Relaxed structures from a DFT study of HCN adsorbed on Si-terminated HfSi(210) (axes b < c < a)

They can include metastable forms and reference structures, such as a clean host or a free molecule. Learned potentials proposed many of the starting structures, and made any amorphous part.

A slab (CHHf24NSi24), relaxed in rev-vdW-DF2 with the first 20 atoms held:
51
Lattice="11.48 0 0 -4.7718 9.3161 0 0 0 22.5" pbc="T T F"
Si 0.788 1.233 6
Si 4.815 4.577 6
Si -1.598 5.891 6
Si 2.429 9.235 6
Hf 9.566 1.217 6.156
Hf 3.223 2.393 6.156
Hf 7.18 5.875 6.156
Hf 0.837 7.051 6.156
Hf 6.514 2.595 6.669
Hf 0.172 3.771 6.669
Hf 4.129 7.253 6.669
Hf -2.214 8.428 6.669
Si 4.923 0.411 6.825
Si 8.95 3.754 6.825
Si 2.537 5.069 6.825
Si 6.564 8.412 6.825
Si 2.329 3.303 8.543
Si 7.395 4.618 8.543
Si -0.057 7.961 8.543
Si 5.009 9.276 8.543
Hf 0.756 1.1 8.732
Hf 2.295 9.297 8.732
Hf 4.67 4.619 8.762
Hf -1.643 5.762 8.766
Hf 4.029 1.324 9.223
Hf 9.174 2.489 9.246
Si 6.442 2.53 9.345
Hf 1.647 6 9.271
Hf 6.788 7.132 9.256
Si -2.317 8.398 9.345
Si 0.082 3.756 9.373
Si 4.073 7.188 9.355
Si -0.163 2.01 11.231
Si 4.971 3.295 11.25
Hf 7.378 4.518 11.197
Hf -0.174 8.052 11.184
Si 2.616 8.103 11.212
Hf 5.013 9.184 11.183
Hf 2.21 3.386 11.277
Si -2.521 6.706 11.397
Hf 1.597 0.058 11.624
Hf 6.738 1.285 11.638
Hf -0.673 4.699 11.734
Hf 4.218 5.856 11.665
Si 1.502 6.207 12.035
Si 3.983 1.215 12.059
Si 9.066 2.536 12.066
Si 6.619 7.165 12.06
N 1.115 4.494 12.841
C 2.485 4.893 13.042
H 2.859 4.845 14.077

A slab (CHHf24NSi24), relaxed in rev-vdW-DF2 with the first 20 atoms held:
51
Lattice="11.48 0 0 -4.7718 9.3161 0 0 0 22.5" pbc="T T F"
Si 0.788 1.233 6
Si 4.815 4.577 6
Si -1.598 5.891 6
Si 2.429 9.235 6
Hf 9.566 1.217 6.156
Hf 3.223 2.393 6.156
Hf 7.18 5.875 6.156
Hf 0.837 7.051 6.156
Hf 6.514 2.595 6.669
Hf 0.172 3.771 6.669
Hf 4.129 7.253 6.669
Hf -2.214 8.428 6.669
Si 4.923 0.411 6.825
Si 8.95 3.754 6.825
Si 2.537 5.069 6.825
Si 6.564 8.412 6.825
Si 2.329 3.303 8.543
Si 7.395 4.618 8.543
Si -0.057 7.961 8.543
Si 5.009 9.276 8.543
Hf 4.687 4.609 8.742
Hf 0.73 1.116 8.78
Hf -1.672 5.794 8.759
Hf 2.299 9.275 8.76
Hf 4.032 1.34 9.236
Hf 1.646 6.016 9.24
Hf 6.795 7.147 9.233
Hf 9.185 2.486 9.313
Si 0.075 3.805 9.297
Si 4.067 7.173 9.338
Si 6.455 2.53 9.364
Si -2.316 8.446 9.395
Si -0.129 2.203 11.178
Hf 2.249 3.376 11.167
Hf 7.366 4.507 11.208
Hf -0.145 8.004 11.186
Hf 4.991 9.151 11.221
Si 4.934 3.312 11.336
Si -2.544 6.758 11.362
Si 2.552 7.991 11.361
Hf 6.701 1.239 11.634
Hf -0.785 4.794 11.574
Hf 4.332 5.893 11.604
Hf 1.428 0.106 11.755
Si 6.65 7.072 12.009
Si 3.938 1.184 12.054
Si 1.597 5.87 12.064
Si 9.036 2.66 12.204
N -0.296 0.923 12.643
C 9.942 1.252 13.146
H 9.662 0.875 14.139

A slab (CHHf24NSi24), relaxed in rev-vdW-DF2 with the first 20 atoms held:
51
Lattice="11.48 0 0 -4.7718 9.3161 0 0 0 22.5" pbc="T T F"
Si 0.788 1.233 6
Si 4.815 4.577 6
Si -1.598 5.891 6
Si 2.429 9.235 6
Hf 9.566 1.217 6.156
Hf 3.223 2.393 6.156
Hf 7.18 5.875 6.156
Hf 0.837 7.051 6.156
Hf 6.514 2.595 6.669
Hf 0.172 3.771 6.669
Hf 4.129 7.253 6.669
Hf -2.214 8.428 6.669
Si 4.923 0.411 6.825
Si 8.95 3.754 6.825
Si 2.537 5.069 6.825
Si 6.564 8.412 6.825
Si 2.329 3.303 8.543
Si 7.395 4.618 8.543
Si -0.057 7.961 8.543
Si 5.009 9.276 8.543
Hf 4.689 4.619 8.736
Hf 0.748 1.099 8.76
Hf -1.649 5.756 8.758
Hf 2.297 9.27 8.767
Hf 4.028 1.339 9.244
Hf 6.788 7.158 9.224
Hf 9.189 2.488 9.258
Hf 1.628 5.99 9.253
Si 4.05 7.179 9.342
Si -2.305 8.414 9.341
Si 6.454 2.523 9.361
Si 0.09 3.762 9.374
Hf 2.272 3.359 11.189
Si -2.53 6.771 11.227
Hf -0.133 8.011 11.188
Hf 5.053 9.113 11.179
Si -0.02 2.048 11.309
Si 4.926 3.349 11.268
Hf 7.41 4.488 11.26
Si 2.573 8.009 11.385
Hf 1.649 0.057 11.646
Hf 4.354 5.924 11.617
Hf 6.79 1.336 11.675
Hf -0.907 4.671 11.736
Si 9.207 2.225 11.982
Si 4.029 1.219 12.074
Si 1.583 5.858 12.058
Si 6.691 7.168 12.056
N 8.971 3.899 12.852
C 7.801 3.087 13.035
H 7.401 3.017 14.059

A slab (CHHf24NSi24), relaxed in rev-vdW-DF2 with the first 20 atoms held:
51
Lattice="11.48 0 0 -4.7718 9.3161 0 0 0 22.5" pbc="T T F"
Si 0.788 1.233 6
Si 4.815 4.577 6
Si -1.598 5.891 6
Si 2.429 9.235 6
Hf 9.566 1.217 6.156
Hf 3.223 2.393 6.156
Hf 7.18 5.875 6.156
Hf 0.837 7.051 6.156
Hf 6.514 2.595 6.669
Hf 0.172 3.771 6.669
Hf 4.129 7.253 6.669
Hf -2.214 8.428 6.669
Si 4.923 0.411 6.825
Si 8.95 3.754 6.825
Si 2.537 5.069 6.825
Si 6.564 8.412 6.825
Si 2.329 3.303 8.543
Si 7.395 4.618 8.543
Si -0.057 7.961 8.543
Si 5.009 9.276 8.543
Hf 0.738 1.115 8.745
Hf 4.683 4.65 8.755
Hf -1.644 5.768 8.761
Hf 2.302 9.275 8.773
Hf 4.006 1.306 9.186
Hf 1.644 6.009 9.235
Hf 6.793 7.146 9.243
Hf 9.179 2.481 9.259
Si 0.073 3.765 9.339
Si -2.314 8.411 9.341
Si 6.45 2.517 9.371
Si 4.076 7.194 9.422
Si 4.822 3.27 11.091
Hf 2.204 3.338 11.161
Hf 7.384 4.544 11.25
Hf -0.117 8.022 11.178
Hf 4.999 9.227 11.2
Si -0.127 2.087 11.326
Si -2.506 6.758 11.342
Si 2.599 7.998 11.409
Hf 1.61 0.115 11.604
Hf -0.756 4.766 11.631
Hf 6.733 1.337 11.709
Hf 4.481 5.778 11.761
Si 3.977 1.217 12.049
Si 6.701 7.301 12.013
Si 9.145 2.559 12.072
Si 1.656 5.863 12.066
N 5.588 4.227 12.636
C 6.42 3.192 13.009
H 6.815 3.287 14.04
